Relaxed structures from a DFT study of these cases:
- W on Ga's site with added H near the interface of amorphous Al2O3 on amorphous InGaZnO4
- W on Ga's site near the interface of amorphous Al2O3 on amorphous InGaZnO4

They can include metastable forms and reference structures, such as a clean host or a free molecule. Learned potentials proposed many of the starting structures, and made any amorphous part.

A periodic cell (Al52Ga19HIn20O158WZn20, charge +4), relaxed in r2SCAN:
271
Lattice="11 0 0 0 11 0 0 0 25.6374" pbc="T T T"
O 7.58 9.489 0.235
Ga 8.307 3.752 0.311
O 0.281 9.931 0.254
In 2.593 3.936 0.497
Zn 3.569 0.516 0.642
Zn 6.975 0.271 0.659
O 5.729 7.181 0.676
In 3.59 7.498 1.033
In 9.419 9.09 1.038
Ga 5.705 5.292 1.072
O 1.406 7.728 1.148
O 5.872 3.223 1.183
O 9.018 5.286 1.172
In 10.979 6.146 1.16
O 3.853 5.372 1.352
O 3.161 2.179 1.648
O 9.08 2.619 1.592
Zn 10.97 2.899 1.621
O 3.355 9.807 1.573
O 0.461 0.989 1.768
Zn 1.484 9.659 1.824
O 0.961 4.435 2.173
O 5.825 0.255 2.35
O 8.8 10.622 2.444
Ga 5.695 2.084 2.545
O 9.655 7.559 2.546
O 6.41 5.511 2.882
Zn 8.495 5.827 2.981
O 4.318 7.695 3.041
Ga 10.37 0.321 3.066
Ga 2.794 1.964 3.409
Zn 8.731 2.853 3.433
In 4.31 9.868 3.433
O 0.404 9.745 3.484
O 1.032 6.666 3.694
O 7.066 2.074 3.835
O 4.541 2.665 3.918
Zn 4.971 4.656 3.926
Ga 1.37 4.836 3.937
Ga 10.785 7.998 3.94
Zn 2.867 7.078 4.11
In 7.385 10.888 4.078
O 2.954 0.332 4.19
In 6.069 7.299 4.176
O 1.623 2.953 4.4
O 9.412 4.382 4.36
O 10.069 1.457 4.495
O 6.048 9.345 4.451
O 3.203 5.152 4.561
O 7.976 6.803 4.897
O 2.901 8.773 5.046
Zn 1.608 10.18 4.987
Ga 5.707 2.328 5.446
O 8.822 10.046 5.42
Zn 10.847 3.118 5.464
O 6.16 4.151 5.559
O 10.757 8.121 5.772
O 6.575 0.808 5.923
O 0.842 4.85 5.887
In 8.249 4.947 5.96
O 5.092 6.767 6.016
In 2.729 3.824 6.236
In 9.821 0.525 6.447
In 8.718 8.198 6.429
O 4.142 2.155 6.614
Zn 0.311 6.482 6.664
In 3.799 8.12 6.762
O 0.917 10.688 6.757
Zn 2.664 0.802 7.122
O 9.732 2.613 7.088
O 1.533 2.426 7.233
Zn 5.625 5.251 7.161
O 9.412 6.295 7.32
O 4.193 10.007 7.482
O 7.09 8.72 7.621
In 6.385 10.722 7.61
O 1.837 7.581 7.689
O 7.462 4.4 7.849
O 3.907 4.389 7.938
Ga 0.874 9.22 7.889
O 8.449 0.398 8.083
Ga 4.366 2.522 8.528
In 8.054 2.525 8.511
O 10.145 9.064 8.57
O 6.058 1.814 8.693
In 0.23 2.971 8.712
O 5.623 6.138 8.939
Zn 8.657 5.492 8.952
O 3.354 0.942 9.117
In 6.416 8.005 9.408
O 1.974 9.583 9.438
Ga 3.953 10.087 9.351
O 0.012 1.08 9.578
Ga 4.245 5.179 9.647
Zn 2.007 7.484 9.714
O 5.883 10.267 9.699
O 9.642 3.993 9.773
O 4.308 8.288 9.946
In 9.383 10.919 9.888
O 1.515 3.988 10.059
Ga 9.852 7.974 10.054
Zn 1.685 0.406 10.156
O 8.227 7.048 10.157
O 4.306 3.416 10.284
O 0.239 6.849 10.314
O 8.079 1.518 10.497
Zn 6.135 1.071 10.551
O 3.161 6.254 10.758
Ga 2.7 3.08 11.171
O 9.666 9.39 11.249
In 0.088 5.022 11.27
O 2.138 1.441 11.708
O 5.675 6.311 11.765
W 4.373 7.552 11.786
In 9.017 2.598 11.945
Zn 7.708 6.347 12.043
O 3.345 9.441 11.992
H 2.865 5.162 12.134
O 5.273 1.219 12.245
O 5.792 8.705 12.284
O 10.864 3.317 12.379
O 8.277 4.585 12.422
O 2.823 4.301 12.599
O 10.062 0.833 12.841
Zn 4.876 10.444 12.786
Ga 0.849 1.334 13.032
Ga 9.773 9.112 13.082
O 8.3 7.866 13.194
O 3.512 7.236 13.315
O 0.518 8.316 13.296
Ga 2.11 9.295 13.329
O 0.266 5.593 13.386
Ga 5.996 2.016 13.705
O 7.841 2.197 13.769
O 5.909 3.849 13.866
Zn 4.09 4.362 14.01
Ga 6.779 8.56 13.963
O 1.495 10.874 13.997
Al 0.045 3.994 14.137
Al 7.769 4.138 14.074
O 6.311 10.322 14.226
O 1.068 2.553 14.338
Al 0.541 6.934 14.446
O 9.478 9.903 14.683
In 9.336 1.006 14.901
O 9.409 3.824 14.898
O 7.459 5.665 15.008
O 3.103 9.213 14.961
O 5.741 7.685 15.289
O 5.362 1.534 15.418
O 4.16 5.777 15.409
O 1.97 6.754 15.419
Al 3.659 7.544 15.355
O 10.236 7.235 15.576
O 3.175 3.506 15.713
Al 2.03 10.481 15.723
Al 6.207 0.023 15.84
Al 5.862 5.812 15.884
O 0.717 4.334 15.958
Al 8.679 6.505 16.044
Al 1.401 2.548 16.088
Al 2.404 5.13 16.085
Al 9.895 8.957 16.152
O 7.867 0.352 16.322
O 2.341 1.085 16.308
O 8.212 8.248 16.363
O 0.528 9.689 16.365
O 10.559 1.922 16.46
Al 4.636 2.817 16.477
Al 9.743 3.571 16.716
O 5.791 4.161 16.728
O 5.526 9.771 16.854
Al 6.569 8.276 17.008
O 8.91 5.173 17.196
O 8.065 2.84 17.292
O 3.863 7.706 17.267
O 6.639 6.443 17.419
O 2.75 10.193 17.609
Al 7.276 4.369 17.671
O 2.478 5.284 17.827
Al 7.913 1.2 17.876
Al 4.186 9.322 17.897
O 4.302 2.036 17.979
O 1.559 2.66 18.024
Al 1.003 9.626 18.088
Al 2.653 1.115 18.166
Al 2.729 6.911 18.407
O 10.331 3.55 18.496
O 10.179 9.134 18.494
O 1.377 7.993 18.578
O 6.464 0.57 18.651
Al 10.913 1.834 18.689
Al 1.158 4.354 18.69
O 0.924 0.261 18.806
O 9.362 0.856 18.793
O 6.784 8.546 18.761
O 0.118 5.788 18.882
Al 7.223 6.824 19.209
Al 9.464 5.088 19.253
Al 10.703 7.474 19.295
O 7.488 4.785 19.365
O 8.959 6.878 19.351
Al 5.122 1.553 19.519
O 4.553 9.354 19.651
Al 9.482 10.317 19.662
Al 6.384 10 19.843
O 3.356 0.897 19.881
O 3.485 6.751 19.973
O 0.492 1.954 20.442
O 1.901 4.279 20.358
O 5.966 6.417 20.39
O 6.018 2.83 20.472
O 8.004 10.232 20.531
Al 1 0.227 20.724
Al 6.165 4.648 20.834
Al 4.865 7.785 20.787
O 2.081 9.78 20.84
O 5.573 0.379 20.898
O 9.802 4.731 20.959
O 0.127 7.503 21.013
Al 3.768 10.487 20.976
Al 2.972 5.5 21.107
O 10.479 10.374 21.063
Al 1.324 3.028 21.502
O 6.218 8.82 21.47
O 4.399 4.593 21.659
Al 6.628 1.683 21.845
Al 0.078 5.811 21.845
Al 1.675 8.205 21.793
O 3.627 8.282 22.02
O 1.843 6.315 22.183
Al 7.614 9.646 22.161
O 8.295 2.365 22.261
O 7.211 4.876 22.325
Al 8.896 4.22 22.412
O 1.011 0.507 22.526
O 2.717 2.477 22.508
O 0.461 4.005 22.654
O 3.878 10.951 22.773
Al 4.164 3.388 22.938
Al 10.624 10.267 22.871
O 7.003 0.126 23.024
O 9.085 9.101 22.995
O 5.632 2.421 23.141
O 9.799 5.956 23.106
Al 2.481 0.876 23.313
O 0.783 8.894 23.284
O 5.042 6.459 23.617
Al 4.157 7.927 23.645
Al 6.599 5.78 23.729
Al 9.292 7.483 23.769
Al 5.364 10.839 23.752
Al 8.731 1.74 23.879
O 10.024 0.55 24.195
O 9.338 3.561 24.23
O 7.598 7.187 24.208
Al 0.123 3.954 24.347
O 5.367 9.137 24.269
O 4.083 3.491 24.704
O 2.829 8.053 24.762
O 2.153 0.539 24.967
Al 5.732 2.648 25.025
Al 1.052 8.412 25.015
O 6.722 4.628 25.121
O 5.221 0.822 25.239
O 7.52 1.968 25.18
O 1.026 5.164 25.227
O 10.285 7.67 25.237
Al 6.566 8.231 25.215
O 0.614 2.592 25.359
Al 0.456 0.757 25.506

A periodic cell (Al52Ga19HIn20O158WZn20, charge +2), relaxed in r2SCAN:
271
Lattice="11 0 0 0 11 0 0 0 25.6374" pbc="T T T"
O 7.587 9.494 0.203
O 0.29 9.933 0.225
Ga 8.297 3.765 0.306
In 2.576 3.941 0.483
O 5.72 7.173 0.633
Zn 7 0.277 0.679
Zn 3.576 0.532 0.658
In 3.586 7.506 1.028
In 9.424 9.101 1.027
Ga 5.693 5.288 1.065
O 8.998 5.313 1.125
O 1.405 7.736 1.119
O 5.864 3.224 1.165
In 10.971 6.156 1.167
O 3.841 5.382 1.298
O 3.123 2.194 1.625
O 9.067 2.64 1.582
Zn 10.959 2.898 1.617
O 3.355 9.808 1.555
O 0.433 0.987 1.74
Zn 1.482 9.661 1.819
O 0.95 4.439 2.146
O 5.825 0.278 2.329
O 8.786 10.644 2.4
O 9.642 7.566 2.515
Ga 5.748 2.108 2.554
O 6.399 5.505 2.855
Zn 8.488 5.811 2.974
O 4.304 7.687 3.026
Ga 10.357 0.319 3.059
Ga 2.806 1.986 3.398
In 4.288 9.865 3.437
Zn 8.783 2.859 3.458
O 0.389 9.745 3.46
O 1.015 6.684 3.631
O 7.104 2.086 3.832
O 4.552 2.672 3.89
Ga 1.327 4.852 3.921
Ga 10.754 7.996 3.931
Zn 4.979 4.671 3.953
O 2.921 0.336 4.147
Zn 2.848 7.088 4.115
In 7.363 10.895 4.063
In 6.054 7.289 4.186
O 9.419 4.452 4.287
O 1.631 2.98 4.37
O 6.044 9.335 4.399
O 10.084 1.48 4.47
O 3.189 5.171 4.52
O 7.965 6.807 4.89
O 2.902 8.788 5.031
Zn 1.587 10.18 4.986
O 8.804 10.06 5.38
Ga 5.668 2.35 5.46
Zn 10.96 3.052 5.544
O 6.146 4.158 5.562
O 0.831 4.895 5.848
O 10.727 8.13 5.751
O 6.448 0.774 5.863
In 8.286 4.935 5.947
O 5.073 6.763 6.026
In 2.73 3.911 6.235
In 9.775 0.546 6.431
In 8.68 8.214 6.422
O 4.079 2.212 6.597
Zn 0.288 6.507 6.688
O 0.881 10.723 6.739
In 3.781 8.138 6.778
Zn 2.603 0.856 7.085
O 1.437 2.495 7.144
O 9.662 2.667 7.051
Zn 5.656 5.306 7.206
O 9.401 6.312 7.323
O 4.136 10.054 7.47
O 7.03 8.751 7.601
In 6.317 10.753 7.601
O 1.793 7.606 7.682
O 7.428 4.45 7.837
Ga 0.835 9.257 7.886
O 8.371 0.443 8.043
O 3.902 4.427 7.957
Ga 4.311 2.558 8.529
In 8.016 2.568 8.511
O 10.095 9.082 8.56
O 6.008 1.867 8.662
In 0.182 2.993 8.699
Zn 8.61 5.532 8.947
O 3.256 1.016 9.072
O 5.647 6.163 9.055
Ga 3.877 10.146 9.333
In 6.413 8.088 9.44
O 1.933 9.626 9.444
O 10.921 1.113 9.575
Ga 4.239 5.187 9.665
Zn 1.961 7.493 9.681
O 5.779 10.345 9.715
O 9.597 4.012 9.764
In 9.302 10.902 9.843
O 4.257 8.336 9.972
Zn 1.603 0.456 10.137
O 1.476 3.993 10.071
Ga 9.822 7.987 10.056
O 8.2 7.048 10.196
O 4.274 3.434 10.323
O 0.224 6.882 10.354
Zn 6.09 1.146 10.527
O 8.036 1.537 10.495
O 3.147 6.282 10.729
Ga 2.66 3.127 11.21
In 0.001 5.029 11.223
O 9.689 9.404 11.262
O 2.112 1.451 11.701
W 4.241 7.562 11.758
In 9.025 2.567 11.939
Zn 7.639 6.326 12.016
O 3.355 9.466 12.008
O 5.467 6.196 12.081
O 5.782 8.621 12.207
O 5.268 1.26 12.251
O 10.842 3.355 12.392
O 8.301 4.598 12.426
O 2.906 4.205 12.719
Zn 4.939 10.447 12.671
O 10.078 0.85 12.87
H 2.145 4.782 12.937
Ga 0.879 1.281 13.054
Ga 9.768 9.054 13.066
O 8.281 7.825 13.2
O 3.285 7.324 13.268
O 0.517 8.277 13.333
Zn 4.508 4.935 13.427
O 0.54 5.511 13.408
Ga 2.135 9.234 13.359
Ga 5.982 2.048 13.712
O 7.849 2.189 13.785
O 5.98 3.867 13.9
Ga 6.733 8.513 13.899
O 1.498 10.817 14.016
Al 7.809 4.13 14.073
Al 0.057 3.955 14.151
O 6.294 10.278 14.179
O 1.037 2.503 14.365
Al 0.61 6.893 14.462
O 9.482 9.876 14.658
In 9.348 0.987 14.901
O 9.427 3.848 14.905
O 7.468 5.646 15.027
O 3.112 9.19 15.017
O 4.187 5.754 15.276
O 5.749 7.669 15.288
O 5.362 1.519 15.409
Al 3.667 7.529 15.4
O 1.996 6.738 15.501
O 10.244 7.175 15.529
Al 2.017 10.439 15.742
O 3.113 3.448 15.833
Al 6.199 10.995 15.789
Al 5.861 5.772 15.879
O 0.699 4.31 15.987
Al 8.693 6.471 16.047
Al 1.453 2.542 16.102
Al 2.45 5.072 16.058
Al 9.911 8.906 16.078
O 7.853 0.322 16.299
O 2.312 1.032 16.335
O 8.257 8.21 16.396
O 0.514 9.64 16.39
O 10.553 1.898 16.486
Al 4.611 2.804 16.457
Al 9.776 3.563 16.716
O 5.771 4.148 16.75
O 5.537 9.755 16.839
Al 6.592 8.261 16.992
O 8.915 5.151 17.212
O 8.068 2.816 17.277
O 3.9 7.669 17.282
O 6.638 6.429 17.413
O 2.747 10.148 17.637
Al 7.277 4.336 17.665
O 2.495 5.263 17.817
Al 7.914 1.171 17.853
Al 4.203 9.301 17.892
O 4.314 1.983 17.965
O 1.557 2.63 18.051
Al 0.997 9.594 18.119
Al 2.654 1.086 18.174
Al 2.737 6.883 18.401
O 10.331 3.532 18.503
O 1.386 7.957 18.584
O 10.207 9.111 18.575
O 6.48 0.541 18.657
Al 10.912 1.812 18.671
Al 1.167 4.337 18.671
O 0.92 0.24 18.815
O 9.357 0.833 18.788
O 6.793 8.531 18.751
O 0.12 5.768 18.883
Al 7.223 6.806 19.193
Al 9.468 5.064 19.25
Al 10.703 7.452 19.308
O 7.485 4.755 19.36
O 8.958 6.849 19.36
Al 5.127 1.521 19.508
O 4.563 9.333 19.647
Al 9.485 10.31 19.682
Al 6.391 9.98 19.838
O 3.356 0.872 19.888
O 3.49 6.736 19.974
O 0.481 1.942 20.444
O 1.9 4.271 20.351
O 5.967 6.397 20.373
O 6.016 2.805 20.461
O 8.004 10.217 20.54
Al 0.997 0.221 20.729
Al 6.165 4.626 20.815
Al 4.873 7.765 20.784
O 2.066 9.763 20.828
O 5.574 0.354 20.895
O 9.803 4.71 20.96
O 0.125 7.479 21.024
Al 3.763 10.452 20.979
Al 2.975 5.484 21.1
O 10.47 10.389 21.088
Al 1.322 3.018 21.492
O 6.229 8.792 21.464
O 4.401 4.569 21.637
Al 6.625 1.66 21.836
Al 0.085 5.79 21.849
Al 1.672 8.195 21.791
O 3.631 8.303 22.003
O 8.289 2.35 22.25
O 1.857 6.309 22.18
Al 7.612 9.63 22.166
O 7.206 4.865 22.309
Al 8.884 4.207 22.404
O 1.023 0.496 22.53
O 2.72 2.467 22.489
O 0.481 4.008 22.649
O 3.88 10.944 22.771
Al 4.166 3.373 22.924
Al 10.626 10.265 22.883
O 6.999 0.113 23.018
O 9.086 9.091 22.995
O 5.631 2.406 23.127
O 9.797 5.946 23.101
Al 2.489 0.876 23.314
O 0.785 8.887 23.274
O 5.037 6.458 23.543
Al 4.16 7.929 23.628
Al 6.589 5.776 23.71
Al 9.291 7.473 23.766
Al 5.364 10.838 23.756
Al 8.73 1.742 23.874
O 10.021 0.551 24.183
O 9.332 3.558 24.203
O 7.59 7.181 24.184
Al 0.113 3.963 24.339
O 5.372 9.13 24.252
O 4.075 3.483 24.684
O 2.833 8.05 24.739
O 2.161 0.553 24.967
Al 5.727 2.644 25.018
Al 1.054 8.408 25.007
O 6.706 4.621 25.092
O 5.218 0.822 25.232
O 7.518 1.966 25.168
O 1.01 5.178 25.211
O 10.284 7.673 25.223
Al 6.574 8.233 25.203
O 0.603 2.597 25.339
Al 0.461 0.763 25.502

A periodic cell (Al52Ga19HIn20O158WZn20, charge +4), relaxed in r2SCAN:
271
Lattice="11 0 0 0 11 0 0 0 25.6374" pbc="T T T"
O 7.566 9.486 0.228
O 0.274 9.927 0.245
Ga 8.305 3.749 0.296
In 2.587 3.932 0.489
Zn 3.56 0.514 0.64
Zn 6.968 0.268 0.668
O 5.72 7.18 0.676
In 3.584 7.497 1.035
In 9.408 9.095 1.022
Ga 5.697 5.289 1.064
O 1.399 7.726 1.149
O 5.856 3.223 1.177
O 9.008 5.285 1.161
In 10.969 6.144 1.153
O 3.844 5.368 1.354
O 9.077 2.621 1.582
Zn 10.967 2.901 1.611
O 3.338 9.811 1.581
O 3.152 2.176 1.653
O 0.448 0.987 1.757
Zn 1.466 9.66 1.821
O 0.955 4.437 2.172
O 5.804 0.262 2.356
O 8.77 10.631 2.428
Ga 5.664 2.093 2.542
O 9.628 7.565 2.532
O 6.395 5.522 2.877
Ga 10.34 0.332 3.047
Zn 8.463 5.848 2.957
O 4.297 7.697 3.051
Ga 2.772 1.973 3.414
Zn 8.703 2.871 3.413
In 4.284 9.879 3.443
O 0.373 9.753 3.473
O 0.996 6.671 3.692
O 7.041 2.094 3.827
O 4.516 2.682 3.918
Zn 4.944 4.671 3.91
Ga 1.357 4.846 3.936
Ga 10.748 8.007 3.93
Zn 2.825 7.097 4.099
In 7.355 10.902 4.071
O 2.93 0.346 4.208
In 6.035 7.306 4.197
O 9.387 4.397 4.348
O 1.606 2.967 4.41
O 10.046 1.473 4.474
O 6.02 9.356 4.463
O 3.185 5.177 4.568
O 7.95 6.828 4.888
O 2.866 8.787 5.039
Zn 1.566 10.192 4.981
Ga 5.692 2.362 5.446
Zn 10.804 3.154 5.43
O 8.792 10.068 5.413
O 6.13 4.189 5.549
O 10.717 8.137 5.759
O 6.548 0.832 5.914
O 0.822 4.863 5.893
In 8.215 4.969 5.94
O 5.087 6.802 6.074
In 2.717 3.846 6.242
In 9.793 0.554 6.429
In 8.682 8.224 6.424
O 4.137 2.185 6.62
Zn 0.266 6.498 6.648
O 0.882 10.713 6.749
In 3.756 8.149 6.762
Zn 2.671 0.809 7.101
O 9.727 2.635 7.068
Zn 5.626 5.283 7.202
O 1.565 2.446 7.273
O 9.368 6.321 7.314
O 4.152 10.042 7.47
O 7.067 8.754 7.632
In 6.362 10.758 7.605
O 1.784 7.608 7.673
O 7.43 4.415 7.823
O 3.911 4.424 7.943
Ga 0.836 9.258 7.893
O 8.425 0.433 8.07
Ga 4.335 2.541 8.543
In 8.054 2.558 8.52
O 10.104 9.079 8.573
O 6.043 1.863 8.7
In 0.216 2.995 8.696
Zn 8.586 5.528 8.938
O 3.338 0.956 9.115
O 5.674 6.129 9.059
Ga 3.92 10.117 9.346
In 6.392 8.064 9.428
O 1.935 9.602 9.439
O 10.983 1.102 9.557
O 9.586 4.003 9.718
Ga 4.233 5.181 9.653
Zn 1.917 7.47 9.675
O 5.857 10.301 9.689
O 4.282 8.321 9.917
In 9.368 10.925 9.866
Zn 1.662 0.448 10.14
O 1.444 4.034 10.081
Ga 9.796 7.992 10.062
O 8.174 7.06 10.178
O 4.241 3.433 10.307
O 0.168 6.852 10.323
Zn 6.125 1.11 10.538
O 8.076 1.522 10.497
O 3.135 6.299 10.672
Ga 2.628 3.159 11.214
In 10.944 5.02 11.247
O 9.634 9.407 11.252
O 2.113 1.473 11.69
W 4.247 7.553 11.735
In 9.03 2.53 11.979
O 5.457 6.184 12.05
Zn 7.624 6.34 12.049
O 3.367 9.47 11.965
O 5.296 1.232 12.238
O 5.784 8.61 12.188
O 10.843 3.332 12.387
O 8.35 4.621 12.398
O 2.889 4.255 12.695
Zn 4.918 10.438 12.717
O 10.091 0.801 12.854
H 2.132 4.834 12.919
Ga 0.888 1.273 13.053
Ga 9.773 9.095 13.082
O 3.252 7.316 13.199
O 8.284 7.853 13.175
O 0.51 8.286 13.293
Ga 2.144 9.223 13.333
O 0.503 5.524 13.382
Zn 4.495 4.915 13.458
Ga 5.995 2.044 13.699
O 7.864 2.185 13.776
O 6.005 3.867 13.826
Ga 6.741 8.521 13.909
O 1.534 10.815 13.987
Al 7.823 4.149 14.054
Al 0.061 3.961 14.158
O 6.292 10.283 14.175
O 1.04 2.502 14.35
Al 0.597 6.907 14.448
O 9.489 9.877 14.688
In 9.358 0.979 14.919
O 9.425 3.85 14.893
O 7.471 5.669 14.992
O 3.141 9.188 14.975
O 4.197 5.771 15.26
O 5.748 7.68 15.279
O 5.363 1.528 15.386
Al 3.677 7.541 15.426
O 2.004 6.747 15.461
O 10.248 7.189 15.532
Al 2.049 10.443 15.724
Al 6.194 0.003 15.792
O 3.121 3.463 15.807
Al 5.871 5.79 15.871
O 0.709 4.322 15.953
Al 2.445 5.082 16.046
Al 8.694 6.481 16.039
Al 1.461 2.55 16.09
Al 9.921 8.915 16.137
O 7.847 0.331 16.297
O 2.327 1.042 16.313
Al 4.614 2.814 16.443
O 8.249 8.216 16.381
O 0.55 9.641 16.359
O 10.555 1.907 16.467
Al 9.759 3.559 16.715
O 5.786 4.154 16.71
O 5.538 9.758 16.835
Al 6.598 8.27 16.999
O 8.906 5.152 17.194
O 8.065 2.818 17.278
O 3.896 7.676 17.285
O 6.636 6.436 17.405
O 2.765 10.157 17.614
Al 7.272 4.34 17.662
O 2.49 5.273 17.802
Al 7.911 1.174 17.856
Al 4.213 9.307 17.902
O 4.325 1.998 17.951
O 1.559 2.635 18.033
Al 1.016 9.603 18.089
Al 2.664 1.097 18.158
Al 2.732 6.886 18.406
O 10.333 3.534 18.493
O 10.192 9.112 18.494
O 1.387 7.972 18.582
O 6.478 0.544 18.657
Al 10.917 1.814 18.671
Al 1.171 4.34 18.669
O 0.93 0.238 18.802
O 9.364 0.829 18.774
O 6.788 8.535 18.755
O 0.123 5.771 18.872
Al 9.469 5.07 19.244
Al 7.223 6.807 19.196
O 8.961 6.858 19.344
Al 10.706 7.456 19.291
O 7.481 4.769 19.354
Al 5.131 1.536 19.502
O 4.564 9.341 19.656
Al 9.486 10.298 19.654
Al 6.393 9.987 19.843
O 3.366 0.885 19.872
O 3.488 6.736 19.973
O 1.903 4.268 20.348
O 0.486 1.935 20.436
O 5.969 6.407 20.385
O 6.013 2.818 20.465
O 8.012 10.214 20.533
Al 0.999 0.212 20.718
Al 6.163 4.637 20.823
Al 4.869 7.773 20.788
O 2.086 9.77 20.839
O 5.578 0.368 20.899
O 9.799 4.719 20.954
O 0.127 7.487 21.01
Al 3.773 10.48 20.971
Al 2.971 5.486 21.103
O 10.481 10.356 21.059
Al 1.32 3.016 21.487
O 6.222 8.807 21.475
O 4.4 4.583 21.657
Al 6.622 1.674 21.836
Al 0.077 5.797 21.839
Al 1.676 8.192 21.788
O 3.626 8.267 22.019
O 1.843 6.302 22.181
Al 7.617 9.636 22.162
O 8.288 2.355 22.254
O 7.208 4.866 22.319
Al 8.891 4.205 22.402
O 1.008 0.492 22.523
O 2.713 2.465 22.498
O 0.463 3.994 22.645
O 3.879 10.943 22.771
Al 4.16 3.375 22.93
Al 10.625 10.254 22.864
O 7.009 0.119 23.028
O 9.087 9.091 22.998
O 5.627 2.408 23.137
O 9.8 5.944 23.105
Al 2.478 0.865 23.306
O 0.783 8.881 23.28
O 5.041 6.454 23.622
Al 4.153 7.921 23.644
Al 6.597 5.772 23.721
Al 5.365 10.835 23.75
Al 9.291 7.471 23.765
Al 8.717 1.724 23.871
O 10.018 0.543 24.19
O 9.333 3.55 24.221
O 7.596 7.178 24.206
Al 0.118 3.95 24.336
O 5.36 9.132 24.267
O 4.076 3.482 24.697
O 2.826 8.048 24.765
O 2.148 0.536 24.963
Al 5.726 2.642 25.021
Al 1.048 8.406 25.011
O 6.717 4.623 25.115
O 5.216 0.815 25.241
O 7.513 1.964 25.179
O 1.018 5.16 25.224
O 10.282 7.664 25.235
Al 6.559 8.223 25.208
O 0.613 2.591 25.352
Al 0.45 0.756 25.494
